Relaxed structures from a DFT study of a free-standing (100) film of 6 cation layers cut from brookite (Pbca) TiO2; indexed on a 9.2 × 5.4 × 5.1 Å cell, with 1 × (O replaced by 2 Cl) on each face per 28 Å² cell

They can include metastable forms, forms that only their symmetry keeps from distorting, and reference structures, such as a clean host or a free molecule. Many lattices were held, and may come from another functional. Learned potentials proposed many of the starting structures, and made any amorphous part.

A film (4 Cl, 22 O and 12 Ti atoms), relaxed in r2SCAN+rVV10:
38
Lattice="5.1229 0 0 0 5.4414 0 0 0 29" pbc="T T F"
Cl 2.753 1.482 7.012
Cl 5.12 3.503 7.027
O 0.191 0.642 7.957
Ti 4.497 2.105 8.653
Ti 1.7 0.598 8.878
O 3.457 0.899 9.831
O 0.986 1.998 9.814
O 4.211 3.564 10.024
O 1.668 4.581 9.98
Ti 3.31 4.914 11.024
Ti 0.662 3.327 11.173
O 2.382 3.361 12.047
O 4.969 4.878 12.022
O 2.397 0.621 12.385
O 4.952 2.13 12.385
Ti 3.257 2.193 13.281
Ti 0.761 0.548 13.36
O 4.198 0.819 14.412
O 1.636 1.921 14.411
O 3.525 3.529 14.588
O 0.963 4.631 14.587
Ti 4.401 4.902 15.639
Ti 1.905 3.257 15.719
O 0.21 3.321 16.615
O 2.765 4.829 16.615
O 0.192 0.572 16.977
O 2.779 2.089 16.952
Ti 4.5 2.123 17.826
Ti 1.852 0.537 17.975
O 3.494 0.869 19.019
O 0.951 1.886 18.976
O 4.175 3.452 19.186
O 1.704 4.552 19.169
Ti 3.461 4.852 20.121
Ti 0.664 3.345 20.347
O 4.969 4.807 21.044
Cl 0.042 1.946 21.972
Cl 2.407 3.969 21.988
